Relaxed structures: β-Al0.5In0.25Ga1.25O3/β-Al0.75In0.25GaO3 on β-Al0.5In0.25Ga1.25O3(−201)

Each layer is strained to the substrate's lattice, and an alloy is one ordered cell. In a superlattice, the layers' middles were held while the interfaces relaxed.

Bulk beta-Al0.75In0.25GaO3, strained in its (-201) plane (Al0.75In0.25GaO3), relaxed in r2SCAN:
{"group": "Pm", "cell": {"a": 5.812, "b": 3.054, "c": 12.194, "beta": 102.85}, "sites": [["Al", "1a", 0.3298, 0, 0.666], ["Al", "1b", 0.2961, 0.5, 0.1493], ["Al", "1b", 0.6793, 0.5, 0.8405], ["Ga", "1a", 0.1953, 0, 0.9062], ["Ga", "1a", 0.7846, 0, 0.0814], ["Ga", "1b", 0.2149, 0.5, 0.4204], ["Ga", "1b", 0.8164, 0.5, 0.6071], ["In", "1a", 0.6798, 0, 0.3415], ["O", "1a", 0.1013, 0, 0.1502], ["O", "1a", 0.2762, 0, 0.5076], ["O", "1a", 0.4383, 0, 0.8262], ["O", "1a", 0.5393, 0, 0.1588], ["O", "1a", 0.7632, 0, 0.5209], ["O", "1a", 0.8788, 0, 0.8344], ["O", "1b", 0.1341, 0.5, 0.6694], ["O", "1b", 0.2458, 0.5, 0.9926], ["O", "1b", 0.4068, 0.5, 0.3164], ["O", "1b", 0.5674, 0.5, 0.6814], ["O", "1b", 0.7345, 0.5, 0.9946], ["O", "1b", 0.918, 0.5, 0.3351]]}

A superlattice of the two layers (15 Al, 27 Ga, 6 In and 72 O atoms), relaxed in r2SCAN:
120
Lattice="14.8576 0 0 0 3.054 0 6.0186 0 28.0244" pbc="T T T"
In 5.062 0 -0.001
Al 2.21 1.527 -0.001
Al 12.484 1.527 0.008
O 3.135 0 1.045
O 13.134 0 0.983
O 10.825 1.527 0.963
O 8.443 0 1.233
O 0.8 1.527 1.219
O 5.837 1.527 1.173
Ga 14.805 0 1.795
Ga 7.542 1.527 1.772
Ga 11.063 1.527 2.811
Ga 3.39 0 2.909
O 10.217 0 3.39
O 2.538 1.527 3.487
O 7.389 1.527 3.634
O 15.066 0 3.665
O 12.685 1.527 3.662
O 5.026 0 3.765
In 8.521 0 4.685
Ga 13.346 0 4.669
Al 1.141 1.527 4.676
Al 5.684 1.527 4.686
O 1.779 0 5.656
O 6.604 0 5.738
O 14.348 1.527 5.657
O 11.858 0 5.949
O 4.284 1.527 5.913
O 9.273 1.527 5.869
Ga 3.434 0 6.487
Ga 10.969 1.527 6.485
Ga 14.541 1.527 7.506
Ga 6.864 0 7.6
O 13.685 0 8.072
O 6.013 1.527 8.18
O 10.85 1.527 8.341
O 3.683 0 8.357
O 16.16 1.527 8.356
O 8.499 0 8.458
In 11.994 0 9.372
Ga 16.822 0 9.362
Al 4.612 1.527 9.364
Al 9.155 1.527 9.383
O 5.25 0 10.345
O 2.963 1.527 10.345
O 10.077 0 10.426
O 15.331 0 10.638
O 7.757 1.527 10.601
O 12.744 1.527 10.557
Ga 6.905 0 11.169
Ga 14.44 1.527 11.168
Ga 3.165 1.527 12.194
Ga 10.337 0 12.284
O 17.165 0 12.756
O 9.49 1.527 12.867
O 7.164 0 13.037
O 4.787 1.527 13.038
O 14.321 1.527 13.023
O 11.971 0 13.141
Ga 5.45 0 14.048
Al 8.086 1.527 14.043
In 15.468 0 14.052
Al 12.628 1.527 14.063
O 8.721 0 15.031
O 6.449 1.527 15.028
O 13.549 0 15.106
O 16.225 1.527 15.23
O 3.956 0 15.311
O 11.23 1.527 15.289
Ga 17.923 1.527 15.834
Ga 10.374 0 15.854
Ga 6.685 1.527 16.879
Ga 13.798 0 16.965
O 5.81 0 17.42
O 12.939 1.527 17.542
O 10.578 0 17.729
O 17.808 1.527 17.688
O 15.444 0 17.8
O 8.282 1.527 17.774
In 4.11 0 18.708
Al 8.938 0 18.715
Al 11.529 1.527 18.716
Al 16.113 1.527 18.718
O 12.177 0 19.7
O 9.885 1.527 19.675
O 17.037 0 19.755
O 7.499 0 19.937
O 4.89 1.527 19.876
O 14.703 1.527 19.936
Ga 13.846 0 20.505
Ga 6.598 1.527 20.463
Ga 10.166 1.527 21.525
Ga 17.282 0 21.615
O 9.301 0 22.079
O 16.422 1.527 22.19
O 6.447 1.527 22.323
O 14.062 0 22.379
O 18.929 0 22.448
O 11.766 1.527 22.422
In 7.597 0 23.363
Al 12.421 0 23.363
Al 15.017 1.527 23.37
Al 19.6 1.527 23.362
O 13.37 1.527 24.328
O 5.666 0 24.408
O 15.665 0 24.354
O 8.378 1.527 24.529
O 10.985 0 24.59
O 18.189 1.527 24.59
Ga 10.085 1.527 25.122
Ga 17.334 0 25.164
Ga 13.643 1.527 26.179
Ga 5.91 0 26.272
O 12.78 0 26.735
O 19.905 1.527 26.845
O 17.539 0 27.041
O 9.935 1.527 26.982
O 7.558 0 27.106
O 15.239 1.527 27.083
Al 15.893 0 28.02
